Relaxed structures: In0.3125Ga0.6875As0.3125Sb0.6875/In0.0625Ga0.9375Sb on InAs(001)

Each layer is strained to the substrate's lattice, and an alloy is one quasirandom cell.

A superlattice of the two layers (As6Ga39In9Sb42), relaxed in r2SCAN:
96
Lattice="8.6069 0 0 0 8.6069 0 0 0 36.8821" pbc="T T T"
Ga 0.017 4.312 0.617
Ga 4.292 4.305 0.67
Ga 4.361 8.578 0.794
In 8.551 8.59 0.784
Sb 6.468 4.374 2.115
Sb 2.146 4.289 2.187
As 6.361 8.502 2.255
Sb 2.241 0.02 2.398
In 6.442 2.088 3.716
Ga 6.423 6.486 3.688
Ga 2.172 6.377 3.781
Ga 2.171 2.24 3.859
Sb 8.582 6.368 5.218
Sb 4.32 6.357 5.294
Sb 0.045 2.259 5.399
Sb 4.267 2.272 5.429
In 0.044 8.549 6.901
Ga 4.399 4.361 7.014
Ga 8.527 4.386 6.966
In 4.252 8.576 6.958
As 6.471 4.431 8.393
Sb 2.15 4.346 8.48
Sb 6.477 8.502 8.578
Sb 2.119 8.596 8.707
In 6.532 2.306 9.953
Ga 6.457 6.32 10.026
Ga 2.065 2.223 10.082
Ga 2.159 6.407 10.133
As 8.594 6.324 11.388
As 4.323 6.414 11.438
As 0.055 2.273 11.5
Sb 4.25 2.159 11.555
Ga 0.036 4.342 12.859
Ga 4.284 4.427 12.896
Ga 4.372 8.45 12.923
In 8.542 8.559 12.855
Sb 6.457 4.392 14.33
Sb 2.166 4.35 14.437
As 6.373 8.467 14.377
Sb 2.229 8.565 14.482
In 6.405 2.052 15.845
Ga 2.201 2.173 15.94
Ga 6.43 6.506 15.891
Ga 2.162 6.438 16.024
Sb 8.568 6.401 17.441
Sb 0.064 2.216 17.45
Sb 4.327 6.46 17.526
Sb 4.241 2.141 17.591
Ga 8.595 4.31 19.039
In 0.015 0.002 19.096
Ga 4.312 4.318 19.078
Ga 4.288 8.588 19.098
Sb 2.142 4.32 20.596
Sb 6.461 4.298 20.611
Sb 6.369 0.009 20.696
Sb 2.238 8.592 20.727
Ga 2.165 2.183 22.17
Ga 6.436 2.174 22.186
Ga 2.164 6.424 22.197
Ga 6.442 6.437 22.173
Sb 0.001 2.156 23.693
Sb 4.297 2.171 23.721
Sb 4.308 6.438 23.722
Sb 8.601 6.453 23.701
Ga -0.001 0.002 25.231
Ga 4.302 0.001 25.238
Ga 4.304 4.305 25.241
Ga 8.604 4.303 25.235
Sb 2.147 0 26.772
Sb 6.457 0.002 26.773
Sb 2.162 4.306 26.752
Sb 6.443 4.304 26.754
Ga 2.166 2.167 28.287
Ga 6.439 2.169 28.289
Ga 2.165 6.442 28.291
Ga 6.439 6.44 28.293
Sb 4.303 2.145 29.841
Sb -0.001 2.242 29.778
Sb 0.001 6.367 29.787
Sb 4.301 6.462 29.846
Ga 4.306 0.002 31.392
In 8.601 0.006 31.397
Ga 0.004 4.3 31.411
Ga 4.298 4.301 31.361
Sb 2.18 4.29 32.937
Sb 6.428 4.301 32.916
Sb 2.242 0.01 33.002
Sb 6.363 0.001 33.017
Ga 2.199 2.156 34.52
Ga 6.413 2.178 34.492
Ga 2.192 6.445 34.472
Ga 6.416 6.427 34.488
Sb 0.011 6.408 35.938
Sb 8.596 2.193 35.966
Sb 4.322 2.126 36.099
Sb 4.294 6.459 36.064
